Relaxed surfaces of ScS (Fm-3m)

Miller indices refer to the conventional cell with roughly a = 5.2 Å. A slab's termination, or an adsorbate's site, needn't be the most stable one. Unless it was free, the lattice is the bulk crystal's, which may come from another functional.

A (100) slab (4 S and 4 Sc atoms), relaxed in r2SCAN:
8
Lattice="3.6831 0 0 0 3.6831 0 0 0 22.713" pbc="T T F"
S 0 0 7.274
Sc 1.842 1.842 7.627
Sc 0 0 9.937
S 1.842 1.842 10.12
S 0 0 12.593
Sc 1.842 1.842 12.776
Sc 0 0 15.086
S 1.842 1.842 15.439

A (100) slab with H added as an adsorbate (1 H, 16 S and 16 Sc atoms), relaxed in r2SCAN with the first 16 atoms held:
33
Lattice="7.3662 0 0 0 7.3662 0 0 0 22.713" pbc="T T F"
S 0 0 6.024
S 3.683 0 6.024
S 0 3.683 6.024
S 3.683 3.683 6.024
Sc 1.842 1.842 6.377
Sc 5.525 1.842 6.377
Sc 1.842 5.525 6.377
Sc 5.525 5.525 6.377
Sc 0 0 8.687
Sc 3.683 0 8.687
Sc 0 3.683 8.687
Sc 3.683 3.683 8.687
S 1.842 1.842 8.87
S 5.525 1.842 8.87
S 1.842 5.525 8.87
S 5.525 5.525 8.87
S 3.683 3.683 11.326
S 0 0 11.409
S 3.683 0 11.354
S 0 3.683 11.354
Sc 1.856 1.856 11.49
Sc 5.51 1.856 11.49
Sc 1.856 5.51 11.49
Sc 5.51 5.51 11.49
Sc 3.683 3.683 13.817
Sc 3.683 0 13.861
Sc 0 3.683 13.861
Sc 0 0 14.148
S 1.858 1.858 14.132
S 5.508 1.858 14.132
S 1.858 5.508 14.132
S 5.508 5.508 14.132
H 0 0 15.973

A (100) slab with H added as an adsorbate (1 H, 16 S and 16 Sc atoms), relaxed in r2SCAN with the first 16 atoms held:
33
Lattice="7.3662 0 0 0 7.3662 0 0 0 22.713" pbc="T T F"
S 0 0 6.024
S 3.683 0 6.024
S 0 3.683 6.024
S 3.683 3.683 6.024
Sc 1.842 1.842 6.377
Sc 5.525 1.842 6.377
Sc 1.842 5.525 6.377
Sc 5.525 5.525 6.377
Sc 0 0 8.687
Sc 3.683 0 8.687
Sc 0 3.683 8.687
Sc 3.683 3.683 8.687
S 1.842 1.842 8.87
S 5.525 1.842 8.87
S 1.842 5.525 8.87
S 5.525 5.525 8.87
S 3.683 3.688 11.306
S 3.683 7.362 11.306
Sc 1.875 1.842 11.425
Sc 5.492 1.842 11.425
S 0 3.685 11.464
Sc 1.881 5.525 11.542
Sc 5.485 5.525 11.542
S 0 7.364 11.464
Sc 3.683 3.805 13.798
Sc 3.683 7.244 13.798
S 2.03 1.842 13.977
S 5.336 1.842 13.977
Sc 0 0.258 14.093
Sc 0 3.425 14.093
S 1.767 5.525 14.239
S 5.599 5.525 14.239
H 0 1.842 15.475

A (100) slab with S added as an adsorbate (17 S and 16 Sc atoms), relaxed in r2SCAN with the first 16 atoms held:
33
Lattice="7.3662 0 0 0 7.3662 0 0 0 22.713" pbc="T T F"
S 0 0 6.024
S 3.683 0 6.024
S 0 3.683 6.024
S 3.683 3.683 6.024
Sc 1.842 1.842 6.377
Sc 5.525 1.842 6.377
Sc 1.842 5.525 6.377
Sc 5.525 5.525 6.377
Sc 0 0 8.687
Sc 3.683 0 8.687
Sc 0 3.683 8.687
Sc 3.683 3.683 8.687
S 1.842 1.842 8.87
S 5.525 1.842 8.87
S 1.842 5.525 8.87
S 5.525 5.525 8.87
S 3.693 0 11.311
S 7.356 0 11.311
Sc 1.842 1.796 11.378
Sc 1.842 5.57 11.378
Sc 5.525 1.795 11.52
S -0.001 3.683 11.509
S 3.684 3.683 11.509
Sc 5.525 5.571 11.52
Sc 3.795 0 13.808
Sc 7.254 0 13.808
S 1.842 1.681 13.901
S 1.842 5.685 13.901
S 5.525 1.902 14.243
S 5.525 5.465 14.243
Sc 0.234 3.683 14.416
Sc 3.45 3.683 14.416
S 1.842 3.683 16.262

A (100) slab with S added as an adsorbate (17 S and 16 Sc atoms), relaxed in r2SCAN with the first 16 atoms held:
33
Lattice="7.3662 0 0 0 7.3662 0 0 0 22.713" pbc="T T F"
S 0 0 6.024
S 3.683 0 6.024
S 0 3.683 6.024
S 3.683 3.683 6.024
Sc 1.842 1.842 6.377
Sc 5.525 1.842 6.377
Sc 1.842 5.525 6.377
Sc 5.525 5.525 6.377
Sc 0 0 8.687
Sc 3.683 0 8.687
Sc 0 3.683 8.687
Sc 3.683 3.683 8.687
S 1.842 1.842 8.87
S 5.525 1.842 8.87
S 1.842 5.525 8.87
S 5.525 5.525 8.87
S 0 0 11.422
S 3.683 0 11.361
S 0 3.683 11.361
S 3.683 3.683 11.352
Sc 1.847 1.847 11.458
Sc 5.519 1.847 11.458
Sc 1.847 5.519 11.458
Sc 5.519 5.519 11.458
Sc 3.683 0 13.88
Sc 0 3.683 13.88
Sc 3.683 3.683 13.858
S 1.865 1.865 14.081
S 5.501 1.865 14.081
S 1.865 5.501 14.081
S 5.501 5.501 14.081
Sc 0 0 14.586
S 0 0 16.772

A (100) slab (16 S and 16 Sc atoms), relaxed in r2SCAN with the first 16 atoms held:
32
Lattice="7.3662 0 0 0 7.3662 0 0 0 22.713" pbc="T T F"
S 0 0 6.024
S 3.683 0 6.024
S 0 3.683 6.024
S 3.683 3.683 6.024
Sc 1.842 1.842 6.377
Sc 5.525 1.842 6.377
Sc 1.842 5.525 6.377
Sc 5.525 5.525 6.377
Sc 0 0 8.687
Sc 3.683 0 8.687
Sc 0 3.683 8.687
Sc 3.683 3.683 8.687
S 1.842 1.842 8.87
S 5.525 1.842 8.87
S 1.842 5.525 8.87
S 5.525 5.525 8.87
S 0 0 11.342
S 3.683 0 11.342
S 0 3.683 11.343
S 3.683 3.683 11.343
Sc 1.842 1.841 11.54
Sc 5.525 1.84 11.535
Sc 1.842 5.526 11.54
Sc 5.525 5.526 11.535
Sc 0.003 0 13.839
Sc 3.68 0 13.839
Sc 0 3.683 13.839
Sc 3.683 3.683 13.839
S 1.842 1.842 14.201
S 5.525 1.841 14.196
S 1.842 5.524 14.201
S 5.525 5.526 14.196
